Relaxed surfaces of TlInCl2 (Amm2)

Miller indices refer to the conventional cell with roughly a = 4.5 Å, b = 4.2 Å, c = 12.2 Å. A slab's termination, or an adsorbate's site, needn't be the most stable one. Unless it was free, the lattice is the bulk crystal's, which may come from another functional.

A (001) slab (6 Cl, 3 In and 3 Tl atoms), relaxed in r2SCAN+rVV10 with the first 4 atoms held:
12
Lattice="4.1929 0 0 0 4.5324 0 0 0 29.9984" pbc="T T F"
Tl 2.096 0 13.275
Cl 0 2.266 14.022
Cl 2.096 0 16.352
In 0 2.266 16.724
Tl 0 0 7.207
Cl 2.096 2.266 7.805
Cl 0 0 10.088
In 2.096 2.266 10.643
Tl 0 0 19.429
Cl 2.096 2.266 20.027
Cl 0 0 22.302
In 2.096 2.266 22.871

A (100) slab (16 Cl, 8 In and 8 Tl atoms), relaxed in r2SCAN+rVV10:
32
Lattice="6.4265 0 0 2.7356 7.9271 0 0 0 32.5298" pbc="T T F"
Tl 7.734 3.966 7.408
Cl 4.88 4.93 7.475
In 5.273 7.095 9.232
In 3.907 3.135 9.419
Cl 7.915 6.133 9.373
Cl 6.378 2.175 9.453
Cl 4.837 5.035 11.271
Tl 1.374 3.954 11.662
Tl 9.115 7.898 11.694
Cl 3.486 1.033 12.019
Cl 6.476 2.253 13.974
In 3.899 3.16 13.986
Cl 7.683 6.122 13.982
In 5.18 7.084 13.956
Cl 3.478 1.035 15.929
Tl 9.13 7.913 16.211
Tl 7.762 3.95 16.319
Cl 4.846 4.999 16.6
Cl 6.315 2.159 18.548
In 5.267 7.123 18.544
In 3.812 3.12 18.574
Cl 7.844 6.216 18.556
Cl 4.853 4.996 20.51
Tl 7.747 3.934 20.836
Tl 2.742 7.917 20.868
Cl 3.469 1.071 21.259
Cl 7.746 6.139 23.077
In 5.275 7.099 23.111
Cl 6.548 2.17 23.157
In 3.906 3.131 23.298
Tl 6.366 0.002 25.122
Cl 3.513 0.966 25.055

A (111) slab (10 Cl, 5 In and 5 Tl atoms), relaxed in r2SCAN+rVV10 with the first 4 atoms held:
20
Lattice="6.1744 0 0 1.4237 6.2668 0 0 0 27.1814" pbc="T T F"
Tl 1.903 4.757 13.167
Cl 4.991 5.482 13.351
Cl 0.48 1.473 13.923
In 3.567 1.833 14.014
Tl 6.15 0.027 7.285
Cl 3.064 0.677 7.39
Cl 6.113 2.988 8.098
In 3.104 3.243 8.062
Tl 4.637 5.516 10.191
Cl 1.52 6.21 10.293
Cl 3.112 2.294 10.779
In 6.302 2.61 11.043
Tl 5.352 3.988 16.199
Cl 2.274 4.734 16.308
Cl 4.028 0.774 16.977
In 0.823 1.09 17.019
Tl 2.26 3.32 19.131
Cl 5.369 3.947 19.246
Cl 0.732 0.004 19.663
In 4.104 0.342 19.932

A (113) slab (12 Cl, 6 In and 6 Tl atoms), relaxed in r2SCAN+rVV10 with the first 10 atoms held:
24
Lattice="6.1744 0 0 -1.9035 7.6302 0 0 0 28.7392" pbc="T T F"
In 0.24 0.885 11.737
Tl 4.751 3.907 12.101
Cl 1.664 4.502 12.553
Cl -1.424 6.357 13.963
In 1.664 6.653 14.188
Tl 1.903 2.045 14.552
Cl 4.991 2.64 15.004
Cl 1.903 4.495 16.413
In -1.184 4.791 16.638
Tl 5.231 0.182 17.002
Tl 0.121 0.067 7.327
Cl 3.199 0.44 7.568
Cl 0.014 2.405 9.039
In 3.23 2.604 9.174
Tl 1.343 5.625 9.676
Cl 4.411 6.36 9.996
Cl 3.181 0.715 11.259
Cl 2.12 0.772 17.339
Cl 5.124 2.599 18.808
In 2.25 2.902 19.269
Tl 0.451 5.966 19.383
Cl 3.572 6.526 19.767
Cl 2.532 0.745 21.078
In 5.376 1.104 21.398

A (211) slab (14 Cl, 7 In and 7 Tl atoms), relaxed in r2SCAN+rVV10 with the first 10 atoms held:
28
Lattice="6.4265 0 0 -2.7356 9.1314 0 0 0 27.7462" pbc="T T F"
Cl 0.175 7.754 11.633
Cl 5.083 4.249 12.239
In 1.21 5.014 12.677
Tl 5.061 1.192 13.102
Cl 1.543 2.063 13.6
Cl 3.715 7.689 14.207
In -0.158 8.454 14.644
Tl 3.693 4.633 15.069
Cl 0.175 5.504 15.568
Cl 5.083 1.999 16.174
Tl -2.568 9.062 7.446
Cl 2.952 0.78 7.948
Cl -1.33 6.519 8.357
In 1.162 7.334 8.922
Tl 5.044 3.494 9.233
Cl 1.517 4.278 9.753
Cl 0.025 0.807 10.273
In 2.59 1.717 10.716
Tl 3.68 6.865 11.219
In 1.246 2.725 16.586
Tl 2.311 8.031 17.099
Cl -1.187 9.014 17.527
Cl 3.73 5.447 18.086
In -0.086 6.02 18.554
Tl 3.706 2.451 18.942
Cl 0.183 3.155 19.362
Cl 2.216 8.939 19.944
In 1.036 0.533 20.349
